Relaxed crystal structures

Cs3CuSe2 (R-3c), relaxed in PBE:
{"group": "R-3c", "cell": {"a": 9.917, "c": 18.84}, "sites": [["Cu", "6b", 0, 0, 0], ["Se", "12c", 0, 0, 0.1206], ["Cs", "18e", 0.2836, 0, 0.25]]}

Cs5CuSe3 (P63/mmc), relaxed in PBE:
{"group": "P6_3/mmc", "cell": {"a": 6.065, "c": 27.819}, "sites": [["Se", "2a", 0, 0, 0], ["Cu", "2c", "1/3", "2/3", 0.25], ["Se", "4f", "1/3", "2/3", 0.1691], ["Cs", "4f", "1/3", "2/3", 0.0415], ["Cs", "4e", 0, 0, 0.1356], ["Cs", "2d", "2/3", "1/3", 0.25]]}

Cs5CuSe3 (Pmm2), relaxed in PBE:
{"group": "Pmm2", "cell": {"a": 5.918, "b": 12.465, "c": 6.284}, "sites": [["Cu", "1a", 0, 0, 0], ["Se", "2g", 0, 0.1801, 0.0412], ["Se", "1d", 0.5, 0.5, 0.5244], ["Cs", "1c", 0.5, 0, 0.282], ["Cs", "2h", 0.5, 0.3388, 0.0217], ["Cs", "2g", 0, 0.3222, 0.5355]]}

Cs5CuSe3 (R3m), relaxed in PBE:
{"group": "R3m", "cell": {"a": 6.018, "c": 42.368}, "sites": [["Cu", "3a", 0, 0, 0], ["Se", "3a", 0, 0, 0.053], ["Se", "3a", 0, 0, 0.9461], ["Se", "3a", 0, 0, 0.5005], ["Cs", "3a", 0, 0, 0.1369], ["Cs", "3a", 0, 0, 0.8609], ["Cs", "3a", 0, 0, 0.412], ["Cs", "3a", 0, 0, 0.5882], ["Cs", "3a", 0, 0, 0.3202]]}

Cs10Cu2Te2Se5 (P-3m1), relaxed in PBE:
{"group": "P-3m1", "cell": {"a": 6.244, "c": 29.635}, "sites": [["Se", "1a", 0, 0, 0], ["Cs", "2d", "1/3", "2/3", 0.0355], ["Cs", "2c", 0, 0, 0.1248], ["Se", "2d", "1/3", "2/3", 0.1537], ["Cu", "2d", "1/3", "2/3", 0.2297], ["Cs", "2d", "2/3", "1/3", 0.2282], ["Se", "2d", "1/3", "2/3", 0.3056], ["Cs", "2c", 0, 0, 0.3287], ["Cs", "2d", "1/3", "2/3", 0.4323], ["Te", "2c", 0, 0, 0.4533]]}

Cs10Cu2Te2Se5 (Cm), relaxed in PBE:
{"group": "Cm", "cell": {"a": 11.34, "b": 5.945, "c": 29.311, "beta": 94.98}, "sites": [["Se", "2a", 0.936, 0, 0.032], ["Cs", "2a", 0.6314, 0, 0.0485], ["Cs", "2a", 0.9987, 0, 0.1541], ["Se", "2a", 0.6871, 0, 0.1769], ["Cu", "2a", 0.6373, 0, 0.2499], ["Cs", "2a", 0.308, 0, 0.2497], ["Se", "2a", 0.6036, 0, 0.3246], ["Cs", "2a", 0.9411, 0, 0.3541], ["Cs", "2a", 0.6468, 0, 0.4455], ["Te", "2a", 0.9839, 0, 0.4914], ["Se", "2a", 0.0552, 0, 0.9681], ["Cs", "2a", 0.3596, 0, 0.9506], ["Cs", "2a", -0.008, 0, 0.8445], ["Se", "2a", 0.3053, 0, 0.8245], ["Cu", "2a", 0.3439, 0, 0.7506], ["Cs", "2a", 0.6771, 0, 0.7438], ["Te", "2a", 0.3608, 0, 0.6681], ["Cs", "2a", 0.0284, 0, 0.6279], ["Cs", "2a", 0.3213, 0, 0.5368]]}

CsTe (P-62m), relaxed in PBE:
{"group": "P-62m", "cell": {"a": 10.61, "c": 6.819}, "sites": [["Cs", "3f", 0.32, 0, 0], ["Cs", "3g", 0.6542, 0, 0.5], ["Te", "2e", 0, 0, 0.2937], ["Te", "4h", "1/3", "2/3", 0.2072]]}

Cs5CuSe3 (I4/mcm), relaxed in PBE:
{"group": "I4/mcm", "cell": {"a": 9.742, "c": 17.341}, "sites": [["Cs", "4c", 0, 0, 0], ["Se", "4a", 0, 0, 0.25], ["Cu", "4d", 0, 0.5, 0], ["Se", "8h", 0.3386, 0.8386, 0], ["Cs", "16l", 0.174, 0.674, 0.1481]]}
